Relaxed structures from a DFT study of Mg in place of Al paired with O in place of N at the 180° domain wall on (10-10) in wurtzite AlN

They can include metastable forms and reference structures, such as a clean host or a free molecule. Learned potentials proposed many of the starting structures, and made any amorphous part.

The defect with the wall at one place (Al107MgN107O), relaxed in r2SCAN+rVV10:
216
Lattice="9.9454 0 0 0 9.3111 0 -0.0006 1.5534 24.2525" pbc="T T T"
N 2.711 2.242 0.942
Al 4.631 2.242 0.948
N 7.683 2.242 0.942
Al 9.603 2.242 0.95
N 2.712 5.346 0.944
N 7.681 5.346 0.943
N 2.711 8.45 0.942
Al 4.631 8.449 0.948
N 7.683 8.449 0.942
Al 9.604 8.45 0.95
Al 4.631 5.346 0.95
Al 9.602 5.346 0.954
N 0.241 0.69 1.817
Al 2.129 0.69 1.804
N 5.214 0.69 1.815
Al 7.101 0.69 1.804
N 0.241 3.793 1.818
Al 2.129 3.793 1.804
N 5.214 3.793 1.816
Al 7.101 3.793 1.805
N 0.241 6.898 1.818
Al 2.129 6.898 1.804
N 5.214 6.898 1.816
Al 7.101 6.898 1.805
N 2.72 0.69 3.603
Al 4.617 0.69 3.61
N 7.693 0.69 3.603
Al 9.589 0.691 3.611
N 2.72 3.794 3.603
Al 4.616 3.794 3.611
N 7.693 3.794 3.604
Al 9.589 3.793 3.612
N 2.72 6.898 3.603
Al 4.616 6.898 3.611
N 7.693 6.898 3.604
Al 9.589 6.898 3.612
N 0.234 2.242 4.499
Al 2.13 2.242 4.491
N 5.207 2.242 4.499
Al 7.103 2.242 4.492
N 0.234 5.346 4.498
Al 2.13 5.346 4.49
N 5.207 5.346 4.498
Al 7.103 5.346 4.491
Al 2.13 8.45 4.49
N 5.207 8.45 4.498
Al 7.103 8.45 4.491
N 0.234 8.45 4.498
N 2.728 2.242 6.286
Al 4.615 2.242 6.297
N 7.7 2.242 6.287
Al 9.588 2.242 6.297
N 2.728 5.345 6.285
Al 4.615 5.346 6.297
N 7.7 5.346 6.287
Al 9.588 5.346 6.296
N 7.7 8.45 6.287
N 2.728 8.45 6.285
Al 4.615 8.45 6.297
Al 9.588 8.45 6.296
N 0.225 0.69 7.158
Al 2.144 0.691 7.152
N 5.197 0.691 7.16
Al 7.117 0.691 7.154
N 0.225 3.794 7.158
Al 2.144 3.794 7.152
N 5.197 3.794 7.159
Al 7.117 3.794 7.154
N 0.226 6.898 7.155
Al 2.145 6.898 7.15
N 5.197 6.898 7.158
Al 7.117 6.898 7.153
Al 0.323 0.69 9.036
N 2.243 0.691 9.03
Al 5.296 0.691 9.037
N 7.215 0.691 9.033
Al 0.323 3.795 9.035
N 2.243 3.794 9.03
Al 5.296 3.794 9.037
N 7.215 3.794 9.033
Al 0.324 6.898 9.031
N 2.244 6.898 9.028
Al 5.295 6.898 9.035
N 7.214 6.898 9.031
Al 2.824 2.243 9.893
N 4.713 2.243 9.905
Al 7.798 2.243 9.895
N 9.685 2.243 9.901
Al 2.825 5.347 9.891
N 4.712 5.347 9.903
Al 7.798 5.347 9.893
N 9.685 5.349 9.898
Al 2.825 8.449 9.891
N 4.712 8.449 9.903
Al 7.798 8.449 9.893
N 9.685 8.447 9.898
Al 0.336 2.243 11.695
N 2.233 2.243 11.69
Al 5.311 2.243 11.698
N 7.207 2.243 11.699
N 2.236 5.349 11.689
Al 5.309 5.348 11.695
N 7.204 5.347 11.693
Al 0.341 5.351 11.69
Al 0.341 8.445 11.69
N 2.236 8.448 11.689
Al 5.309 8.449 11.695
N 7.204 8.449 11.693
Al 2.818 3.795 12.583
N 4.719 3.796 12.585
Al 7.799 3.799 12.583
N 9.694 3.806 12.569
Al 2.821 6.898 12.587
N 4.72 6.898 12.588
Al 7.795 6.898 12.585
N 9.693 6.898 12.586
Al 2.818 10.001 12.583
N 4.719 10.001 12.585
Al 7.799 9.998 12.583
N 9.694 9.991 12.569
Al 0.333 3.789 14.368
N 2.238 3.792 14.377
Al 5.307 3.807 14.372
N 7.197 3.803 14.388
Al 0.339 6.898 14.38
N 2.235 6.898 14.38
Al 5.305 6.898 14.38
N 7.205 6.898 14.379
Al 0.333 10.008 14.368
N 2.238 10.005 14.377
Al 5.307 9.99 14.372
N 7.197 9.994 14.388
Al 7.812 2.243 15.207
N 9.644 2.243 15.169
Al 2.84 2.243 15.271
N 4.761 2.243 15.261
Al 2.814 5.345 15.278
N 4.715 5.348 15.277
N 9.698 5.347 15.274
Al 7.806 5.352 15.272
N 4.715 8.449 15.277
Al 7.806 8.445 15.272
Al 2.814 8.452 15.278
N 9.698 8.45 15.274
Mg 0.372 2.243 17.069
N 2.414 2.243 17.07
Al 5.185 2.243 17.071
O 7.193 2.243 17.07
Al 0.333 5.345 17.08
N 2.24 5.345 17.073
N 7.196 5.344 17.058
Al 5.305 5.358 17.065
Al 5.305 8.439 17.065
Al 0.333 8.452 17.08
N 2.24 8.452 17.073
N 7.196 8.453 17.058
Al 2.841 3.799 17.97
N 4.762 3.809 17.978
Al 7.812 3.853 18.001
N 9.643 3.881 18.022
Al 2.816 6.899 17.968
N 4.718 6.899 17.97
Al 7.807 6.899 17.963
N 9.696 6.899 17.965
Al 7.812 9.944 18.001
N 9.643 9.916 18.022
Al 2.841 9.998 17.97
N 4.762 9.988 17.978
Al 0.33 3.807 19.764
N 2.238 3.799 19.761
Al 5.305 3.797 19.779
N 7.197 3.785 19.764
Al 0.33 6.899 19.765
N 2.232 6.899 19.762
Al 5.307 6.899 19.764
N 7.209 6.899 19.755
Al 0.33 9.991 19.764
N 2.238 9.999 19.761
Al 5.305 10.001 19.779
N 7.198 10.012 19.764
Al 2.817 2.243 20.651
N 4.715 2.243 20.661
Al 7.809 2.243 20.661
N 9.698 2.243 20.663
Al 2.821 5.349 20.655
N 4.72 5.35 20.662
Al 7.804 5.349 20.657
N 9.694 5.354 20.679
Al 2.821 8.449 20.655
N 4.72 8.447 20.662
Al 7.804 8.449 20.657
N 9.694 8.443 20.679
N 2.227 2.243 22.448
N 7.199 2.243 22.448
N 7.198 5.347 22.447
N 7.198 8.451 22.447
Al 0.34 2.243 22.46
Al 5.31 2.243 22.46
Al 0.34 5.35 22.468
N 2.228 5.348 22.451
Al 5.31 5.348 22.461
Al 0.34 8.448 22.468
N 2.228 8.45 22.451
Al 5.31 8.449 22.461
Al 2.81 3.795 23.316
N 4.73 3.795 23.322
Al 7.784 3.796 23.317
N 9.703 3.795 23.326
Al 2.811 6.899 23.319
N 4.731 6.899 23.325
Al 7.784 6.899 23.318
N 9.703 6.899 23.333
Al 2.81 10.003 23.316
N 4.73 10.002 23.323
Al 7.784 10.002 23.317
N 9.703 10.003 23.326

The defect with the wall at one place (Al107MgN107O), relaxed in r2SCAN+rVV10:
216
Lattice="9.9454 0 0 0 9.3111 0 -0.0006 1.5534 24.2525" pbc="T T T"
N 2.727 2.241 0.937
Al 4.645 2.241 0.945
N 7.697 2.241 0.938
Al 9.617 2.241 0.937
N 2.726 5.345 0.939
Al 4.645 5.345 0.945
N 7.698 5.345 0.94
Al 9.618 5.345 0.943
N 2.725 8.448 0.939
Al 4.645 8.448 0.945
N 7.698 8.448 0.94
Al 9.618 8.449 0.942
N 0.256 0.693 1.803
Al 2.144 0.69 1.8
N 5.229 0.689 1.813
Al 7.115 0.69 1.801
N 0.256 3.79 1.803
Al 2.144 3.792 1.8
N 5.228 3.793 1.813
Al 7.115 3.793 1.801
N 0.256 6.897 1.807
Al 2.143 6.897 1.802
N 5.229 6.897 1.815
Al 7.117 6.897 1.803
N 2.736 0.691 3.598
Al 4.629 0.69 3.606
N 7.705 0.691 3.602
Al 9.602 0.696 3.595
N 2.736 3.792 3.598
Al 4.629 3.793 3.606
N 7.705 3.792 3.602
Al 9.602 3.787 3.595
N 2.733 6.897 3.601
Al 4.628 6.897 3.607
N 7.708 6.897 3.604
Al 9.607 6.897 3.603
N 0.247 2.241 4.491
Al 2.147 2.241 4.493
N 5.221 2.241 4.498
Al 7.118 2.241 4.493
N 0.245 5.332 4.471
Al 2.143 5.343 4.492
N 5.224 5.346 4.499
Al 7.121 5.344 4.493
N 5.224 8.448 4.499
Al 7.121 8.45 4.493
N 0.245 8.462 4.471
Al 2.143 8.452 4.492
N 2.732 2.242 6.287
Al 4.626 2.242 6.288
N 7.708 2.242 6.287
Al 9.61 2.242 6.287
N 2.74 5.34 6.284
Al 4.626 5.34 6.288
N 7.703 5.349 6.302
Al 9.616 5.347 6.269
N 7.703 8.445 6.302
Al 9.616 8.447 6.269
N 2.74 8.455 6.284
Al 4.626 8.455 6.288
N 0.265 6.897 7.058
Al 7.092 6.897 7.142
N 0.244 0.69 7.181
Al 2.143 0.689 7.185
N 5.222 0.691 7.185
Al 7.116 0.695 7.179
N 0.244 3.793 7.181
Al 2.143 3.795 7.185
N 5.222 3.792 7.185
Al 7.116 3.788 7.179
Al 2.125 6.897 7.164
N 5.217 6.897 7.194
N 2.741 0.694 8.975
Al 4.626 0.694 8.975
N 7.702 0.676 8.971
Al 9.615 0.693 8.986
N 2.741 3.789 8.975
Al 4.626 3.789 8.975
N 7.702 3.807 8.971
Al 9.616 3.791 8.986
N 2.7 6.898 8.977
Al 4.591 6.897 8.979
O 7.576 6.898 8.977
Mg 9.671 6.897 8.975
N 0.24 2.242 9.873
Al 2.136 2.242 9.872
N 5.226 2.242 9.874
Al 7.122 2.242 9.872
N 0.264 5.245 9.938
Al 2.123 5.329 9.884
Al 7.091 5.309 9.895
N 5.217 5.353 9.871
N 5.217 8.442 9.871
N 0.264 8.549 9.938
Al 2.123 8.466 9.885
Al 7.091 8.486 9.895
N 2.73 2.242 11.667
Al 4.629 2.242 11.668
N 7.709 2.242 11.662
Al 9.614 2.242 11.672
N 2.739 5.345 11.675
Al 4.627 5.347 11.676
Al 9.617 5.332 11.678
N 7.702 5.356 11.656
Al 4.627 8.448 11.676
N 7.702 8.44 11.656
N 2.739 8.45 11.675
Al 9.617 8.463 11.678
N 0.243 3.784 12.591
Al 2.137 3.793 12.563
N 5.223 3.794 12.562
Al 7.117 3.792 12.559
N 0.243 6.898 12.572
Al 2.139 6.898 12.56
N 5.221 6.898 12.566
Al 7.113 6.898 12.566
N 0.243 10.011 12.591
Al 2.137 10.002 12.563
N 5.223 10.002 12.562
Al 7.117 10.003 12.559
N 2.741 3.793 14.357
Al 4.628 3.794 14.364
N 7.711 3.795 14.352
Al 9.601 3.791 14.377
N 2.739 6.898 14.356
Al 4.626 6.898 14.366
N 7.713 6.898 14.354
Al 9.604 6.898 14.368
N 2.741 10.003 14.357
Al 4.628 10.002 14.364
N 7.711 10 14.352
Al 9.601 10.005 14.377
N 0.234 2.242 15.244
Al 2.155 2.242 15.226
N 5.211 2.242 15.227
Al 7.129 2.242 15.221
N 0.235 5.346 15.235
Al 2.156 5.345 15.224
N 5.21 5.346 15.227
Al 7.13 5.346 15.223
N 0.235 8.449 15.235
N 5.21 8.45 15.227
Al 7.13 8.449 15.223
Al 2.156 8.45 15.223
Al 0.338 2.242 17.116
N 2.258 2.242 17.105
Al 5.309 2.242 17.106
N 7.229 2.242 17.099
Al 0.337 5.346 17.111
N 2.257 5.346 17.102
Al 5.309 5.346 17.106
N 7.229 5.346 17.1
Al 0.337 8.45 17.11
N 2.257 8.45 17.102
Al 5.309 8.45 17.106
N 7.229 8.45 17.1
Al 2.84 3.795 17.964
N 4.727 3.794 17.974
Al 7.811 3.794 17.963
N 9.699 3.795 17.978
Al 2.839 6.898 17.963
N 4.727 6.898 17.974
Al 7.811 6.898 17.963
N 9.699 6.898 17.977
Al 2.84 10.001 17.964
N 4.727 10.002 17.974
Al 7.811 10.002 17.963
N 9.699 10.001 17.978
Al 0.351 3.795 19.772
N 2.247 3.795 19.764
Al 5.324 3.794 19.77
N 7.22 3.794 19.762
Al 0.351 6.898 19.771
N 2.247 6.898 19.763
Al 5.324 6.898 19.769
N 7.22 6.898 19.762
Al 0.351 10.001 19.772
N 2.248 10.001 19.763
Al 5.324 10.002 19.77
N 7.22 10.002 19.762
Al 2.837 2.242 20.651
N 4.733 2.242 20.658
Al 7.81 2.242 20.65
N 9.706 2.242 20.658
Al 2.837 5.346 20.651
N 4.734 5.346 20.658
Al 7.81 5.346 20.65
N 9.706 5.347 20.658
Al 2.837 8.45 20.651
N 4.734 8.45 20.658
Al 7.81 8.45 20.651
N 9.706 8.45 20.659
N 2.24 2.243 22.446
N 7.212 2.242 22.445
N 2.24 5.347 22.446
N 7.212 5.347 22.445
N 2.24 8.45 22.446
N 7.212 8.45 22.446
Al 0.352 2.242 22.456
Al 5.325 2.242 22.457
Al 0.352 5.347 22.456
Al 5.325 5.347 22.457
Al 0.352 8.45 22.457
Al 5.325 8.45 22.457
Al 2.824 3.795 23.312
N 4.744 3.795 23.319
Al 7.794 3.795 23.311
N 9.713 3.795 23.314
Al 2.823 6.898 23.314
N 4.743 6.898 23.32
Al 7.795 6.898 23.313
N 9.715 6.898 23.318
Al 2.823 10.002 23.313
N 4.743 10.002 23.32
Al 7.795 10.002 23.313
N 9.715 10.002 23.318

The defect with the wall at one place (Al107MgN107O), relaxed in r2SCAN+rVV10:
216
Lattice="9.9454 0 0 0 9.3111 0 -0.0006 1.5534 24.2525" pbc="T T T"
N 2.714 2.242 0.937
Al 4.633 2.242 0.943
N 7.686 2.242 0.939
Al 9.606 2.242 0.943
N 2.714 5.346 0.937
Al 4.633 5.346 0.943
N 7.686 5.346 0.939
Al 9.606 5.347 0.943
N 2.714 8.45 0.938
Al 4.633 8.45 0.944
N 7.686 8.45 0.939
Al 9.606 8.45 0.944
N 0.244 0.69 1.81
Al 2.131 0.69 1.799
N 5.217 0.69 1.811
Al 7.104 0.69 1.801
N 0.244 3.794 1.807
Al 2.132 3.794 1.798
N 5.217 3.794 1.809
Al 7.104 3.794 1.799
N 0.244 6.898 1.81
Al 2.131 6.898 1.799
N 5.217 6.898 1.811
Al 7.104 6.898 1.801
N 2.724 0.691 3.598
Al 4.62 0.69 3.605
N 7.696 0.69 3.601
Al 9.593 0.691 3.605
N 2.724 3.794 3.595
Al 4.62 3.794 3.603
N 7.696 3.794 3.599
Al 9.592 3.794 3.601
N 2.724 6.898 3.598
Al 4.62 6.898 3.605
N 7.696 6.898 3.601
Al 9.593 6.898 3.606
N 0.237 2.245 4.488
Al 2.133 2.244 4.484
N 5.211 2.243 4.492
Al 7.106 2.243 4.487
N 0.237 5.344 4.488
Al 2.133 5.345 4.484
N 5.211 5.346 4.492
Al 7.106 5.346 4.487
N 0.236 8.45 4.492
Al 2.132 8.45 4.485
N 5.212 8.45 4.494
Al 7.109 8.45 4.49
N 2.733 2.246 6.278
Al 4.617 2.245 6.289
N 7.703 2.243 6.284
Al 9.593 2.245 6.287
N 2.733 5.343 6.278
Al 4.617 5.344 6.289
N 7.703 5.346 6.284
Al 9.594 5.343 6.287
N 2.733 8.45 6.278
Al 4.617 8.45 6.29
N 7.704 8.45 6.293
Al 9.596 8.45 6.297
N 0.237 0.7 7.137
Al 2.15 0.693 7.143
Al 2.146 3.795 7.149
N 0.237 6.889 7.137
Al 2.15 6.896 7.143
N 5.199 0.693 7.152
Al 7.116 0.694 7.15
N 0.227 3.794 7.153
N 5.2 3.794 7.155
Al 7.12 3.795 7.151
N 5.199 6.896 7.152
Al 7.116 6.895 7.15
Al 0.324 0.687 9.018
N 2.253 0.689 9.022
Al 5.286 0.704 9.026
N 7.195 0.701 9.042
Al 0.327 3.795 9.033
N 2.244 3.795 9.027
Al 5.291 3.795 9.033
N 7.213 3.795 9.03
Al 0.324 6.903 9.018
N 2.253 6.901 9.022
Al 5.286 6.886 9.026
N 7.195 6.889 9.042
Al 7.814 8.45 9.812
N 9.636 8.45 9.785
Al 2.816 2.242 9.895
N 4.705 2.246 9.904
Al 7.807 2.248 9.889
N 9.69 2.242 9.899
Al 2.816 5.348 9.895
N 4.705 5.343 9.904
Al 7.807 5.341 9.889
N 9.69 5.348 9.899
Al 2.842 8.45 9.889
N 4.75 8.45 9.888
Al 0.334 2.241 11.708
N 2.237 2.241 11.696
N 7.195 2.241 11.682
Al 5.307 2.255 11.694
Al 0.334 5.349 11.708
N 2.237 5.349 11.696
Al 5.307 5.335 11.694
N 7.195 5.348 11.682
Mg 0.372 8.45 11.691
N 2.41 8.45 11.692
Al 5.189 8.45 11.698
O 7.19 8.45 11.694
Al 2.812 3.795 12.591
N 4.716 3.795 12.594
Al 7.804 3.795 12.585
N 9.694 3.795 12.588
Al 7.808 6.841 12.622
N 9.64 6.813 12.643
Al 2.837 6.896 12.592
N 4.76 6.885 12.601
Al 2.837 10.005 12.592
N 4.76 10.016 12.601
Al 7.808 10.06 12.622
N 9.64 10.088 12.643
Al 0.33 3.795 14.386
N 2.231 3.795 14.385
Al 5.307 3.795 14.386
N 7.207 3.795 14.378
Al 0.33 6.888 14.384
N 2.237 6.895 14.383
Al 5.305 6.897 14.401
N 7.196 6.909 14.387
Al 0.33 10.013 14.384
N 2.237 10.006 14.383
Al 5.305 10.004 14.401
N 7.196 9.993 14.387
Al 2.817 2.245 15.283
N 4.718 2.246 15.285
Al 7.8 2.245 15.285
N 9.692 2.25 15.301
Al 2.817 5.345 15.283
N 4.718 5.344 15.285
Al 7.8 5.345 15.285
N 9.692 5.34 15.301
Al 2.813 8.451 15.278
N 4.713 8.451 15.284
Al 7.804 8.451 15.289
N 9.697 8.451 15.285
Al 0.336 2.246 17.083
N 2.235 2.244 17.077
Al 5.306 2.245 17.077
N 7.204 2.243 17.073
Al 0.336 5.344 17.083
N 2.235 5.346 17.077
Al 5.306 5.346 17.077
N 7.204 5.348 17.073
Al 0.336 8.451 17.076
N 2.234 8.451 17.075
Al 5.306 8.451 17.076
N 7.205 8.451 17.074
Al 2.823 3.795 17.972
N 4.72 3.795 17.973
Al 7.796 3.795 17.97
N 9.692 3.795 17.981
Al 2.822 6.899 17.969
N 4.72 6.899 17.97
Al 7.796 6.899 17.97
N 9.692 6.899 17.974
Al 2.822 10.002 17.969
N 4.72 10.003 17.97
Al 7.796 10.003 17.97
N 9.693 10.002 17.974
Al 0.335 3.795 19.769
N 2.234 3.795 19.764
Al 5.308 3.795 19.765
N 7.206 3.795 19.762
Al 0.335 6.899 19.765
N 2.234 6.899 19.762
Al 5.307 6.899 19.764
N 7.206 6.899 19.762
Al 0.335 10.002 19.765
N 2.234 10.003 19.762
Al 5.307 10.003 19.764
N 7.206 10.003 19.762
Al 2.826 2.243 20.652
N 4.721 2.243 20.658
Al 7.798 2.243 20.652
N 9.693 2.243 20.66
Al 2.826 5.348 20.652
N 4.721 5.348 20.658
Al 7.798 5.347 20.652
N 9.693 5.348 20.66
Al 2.826 8.451 20.651
N 4.721 8.451 20.657
Al 7.798 8.451 20.652
N 9.693 8.451 20.659
N 2.228 2.243 22.446
N 7.2 2.244 22.445
N 2.227 5.348 22.446
N 7.2 5.347 22.446
N 2.228 8.451 22.445
N 7.2 8.451 22.445
Al 0.34 2.243 22.457
Al 5.312 2.243 22.456
Al 0.34 5.348 22.457
Al 5.312 5.348 22.456
Al 0.339 8.451 22.456
Al 5.312 8.451 22.455
Al 2.811 3.795 23.312
N 4.731 3.795 23.318
Al 7.784 3.795 23.313
N 9.703 3.795 23.318
Al 2.811 6.899 23.312
N 4.731 6.899 23.318
Al 7.783 6.899 23.313
N 9.703 6.9 23.319
Al 2.811 10.003 23.312
N 4.731 10.003 23.318
Al 7.784 10.003 23.313
N 9.703 10.003 23.319

The defect with the wall at one place (Al107MgN107O), relaxed in r2SCAN+rVV10:
216
Lattice="9.9454 0 0 0 9.3111 0 -0.0006 1.5534 24.2525" pbc="T T T"
N 2.715 2.242 0.937
Al 4.635 2.242 0.943
N 7.687 2.242 0.939
Al 9.607 2.241 0.943
N 2.715 5.346 0.937
Al 4.635 5.346 0.943
N 7.687 5.346 0.939
Al 9.606 5.346 0.943
N 2.715 8.449 0.938
Al 4.635 8.449 0.943
N 7.687 8.449 0.939
Al 9.607 8.449 0.944
N 0.245 0.69 1.809
Al 2.133 0.69 1.799
N 5.218 0.69 1.811
Al 7.106 0.69 1.802
N 0.245 3.794 1.807
Al 2.133 3.794 1.798
N 5.218 3.794 1.81
Al 7.106 3.794 1.802
N 0.245 6.897 1.81
Al 2.133 6.898 1.8
N 5.218 6.897 1.811
Al 7.106 6.898 1.802
N 2.726 0.69 3.597
Al 4.621 0.69 3.604
N 7.698 0.69 3.601
Al 9.594 0.69 3.603
N 2.727 3.794 3.595
Al 4.621 3.794 3.604
N 7.697 3.794 3.602
Al 9.593 3.794 3.599
N 2.726 6.898 3.597
Al 4.621 6.898 3.604
N 7.698 6.898 3.601
Al 9.594 6.897 3.603
N 0.239 2.245 4.487
Al 2.138 2.243 4.487
N 5.214 2.242 4.494
Al 7.111 2.241 4.495
N 0.239 5.343 4.487
Al 2.138 5.345 4.487
N 5.214 5.346 4.494
Al 7.111 5.347 4.495
N 0.241 8.45 4.489
Al 2.138 8.45 4.489
N 5.214 8.45 4.494
Al 7.113 8.45 4.495
N 2.73 2.244 6.279
Al 4.627 2.242 6.286
N 7.697 2.241 6.292
Al 9.597 2.247 6.279
N 2.73 5.344 6.279
Al 4.627 5.346 6.286
N 7.697 5.348 6.292
Al 9.597 5.341 6.28
N 2.727 8.45 6.283
Al 4.626 8.45 6.285
N 7.704 8.45 6.29
Al 9.603 8.45 6.285
N 0.237 0.702 7.161
Al 2.132 0.695 7.167
N 5.222 0.687 7.179
Al 7.117 0.685 7.186
N 0.241 3.794 7.175
Al 2.136 3.794 7.17
N 5.212 3.794 7.181
Al 7.106 3.794 7.177
N 0.237 6.886 7.161
Al 2.132 6.893 7.167
N 5.222 6.901 7.179
Al 7.117 6.903 7.186
N 2.752 0.702 8.953
Al 4.631 0.704 8.966
N 7.699 0.674 8.998
Al 9.603 0.681 8.969
N 2.73 3.794 8.966
Al 4.616 3.794 8.978
N 7.707 3.794 8.971
Al 9.597 3.794 8.975
N 2.752 6.887 8.953
Al 4.631 6.885 8.966
N 7.699 6.915 8.998
Al 9.603 6.907 8.969
N 0.291 8.45 9.736
N 0.225 2.241 9.839
Al 2.142 2.241 9.83
N 5.205 2.245 9.841
Al 7.124 2.244 9.838
N 0.225 5.347 9.839
Al 2.142 5.347 9.83
N 5.205 5.343 9.841
Al 7.124 5.345 9.838
Al 2.146 8.45 9.789
N 5.209 8.45 9.875
Al 7.1 8.45 9.889
N 2.579 8.45 11.646
Al 4.61 8.45 11.631
Al 5.298 2.242 11.72
N 7.21 2.231 11.715
Al 0.315 2.255 11.727
N 2.237 2.259 11.708
Al 0.315 5.335 11.727
N 2.237 5.331 11.708
Al 5.298 5.347 11.72
N 7.21 5.358 11.715
Mg 0.303 8.45 11.726
O 7.457 8.45 11.697
Al 2.826 3.795 12.582
N 4.715 3.795 12.589
Al 7.799 3.795 12.581
N 9.678 3.795 12.594
Al 2.793 6.835 12.619
N 4.702 6.871 12.602
Al 7.837 6.869 12.602
N 4.702 10.029 12.602
Al 7.837 10.031 12.602
Al 2.793 10.065 12.619
N 9.679 6.798 12.662
N 9.679 10.102 12.662
Al 0.327 3.795 14.391
N 2.231 3.795 14.382
Al 5.308 3.795 14.386
N 7.203 3.795 14.378
Al 0.323 6.882 14.409
N 2.223 6.896 14.399
Al 5.309 6.905 14.38
N 7.2 6.91 14.373
Al 0.323 10.019 14.409
N 2.223 10.004 14.399
Al 5.309 9.995 14.38
N 7.2 9.99 14.373
Al 2.819 2.248 15.289
N 4.719 2.24 15.278
Al 7.792 2.243 15.278
N 9.686 2.255 15.31
Al 2.819 5.341 15.289
N 4.719 5.349 15.278
Al 7.792 5.347 15.278
N 9.686 5.334 15.31
Al 2.815 8.45 15.286
N 4.713 8.45 15.277
Al 7.795 8.45 15.283
N 9.689 8.45 15.293
Al 0.332 2.248 17.089
N 2.232 2.245 17.08
Al 5.305 2.242 17.073
N 7.201 2.241 17.071
Al 0.332 5.342 17.089
N 2.232 5.345 17.08
Al 5.305 5.348 17.073
N 7.202 5.348 17.071
Al 0.332 8.45 17.081
N 2.231 8.45 17.078
Al 5.304 8.45 17.072
N 7.202 8.45 17.073
Al 2.822 3.795 17.975
N 4.719 3.795 17.969
Al 7.792 3.795 17.968
N 9.689 3.795 17.986
Al 2.82 6.899 17.972
N 4.718 6.899 17.968
Al 7.793 6.898 17.969
N 9.69 6.899 17.977
Al 2.82 10.002 17.972
N 4.718 10.002 17.968
Al 7.793 10.002 17.969
N 9.69 10.002 17.977
Al 0.334 3.795 19.773
N 2.233 3.795 19.766
Al 5.306 3.795 19.762
N 7.204 3.795 19.761
Al 0.333 6.899 19.768
N 2.233 6.899 19.764
Al 5.306 6.899 19.762
N 7.205 6.899 19.761
Al 0.333 10.002 19.768
N 2.233 10.002 19.764
Al 5.306 10.002 19.762
N 7.205 10.002 19.761
Al 2.825 2.243 20.653
N 4.72 2.243 20.656
Al 7.797 2.243 20.652
N 9.692 2.242 20.662
Al 2.825 5.347 20.654
N 4.72 5.347 20.656
Al 7.797 5.347 20.652
N 9.692 5.348 20.662
Al 2.825 8.451 20.652
N 4.72 8.451 20.656
Al 7.797 8.451 20.651
N 9.692 8.451 20.66
N 2.227 2.243 22.447
N 7.2 2.243 22.445
N 2.227 5.347 22.447
N 7.2 5.347 22.445
N 2.227 8.451 22.446
N 7.2 8.451 22.445
Al 0.339 2.243 22.458
Al 5.312 2.243 22.455
Al 0.339 5.348 22.458
Al 5.312 5.347 22.455
Al 0.339 8.451 22.457
Al 5.312 8.451 22.454
Al 2.812 3.795 23.313
N 4.731 3.795 23.317
Al 7.783 3.795 23.313
N 9.703 3.795 23.319
Al 2.812 6.899 23.313
N 4.731 6.899 23.318
Al 7.783 6.899 23.313
N 9.703 6.899 23.319
Al 2.812 10.002 23.313
N 4.731 10.003 23.318
Al 7.784 10.003 23.313
N 9.703 10.002 23.32
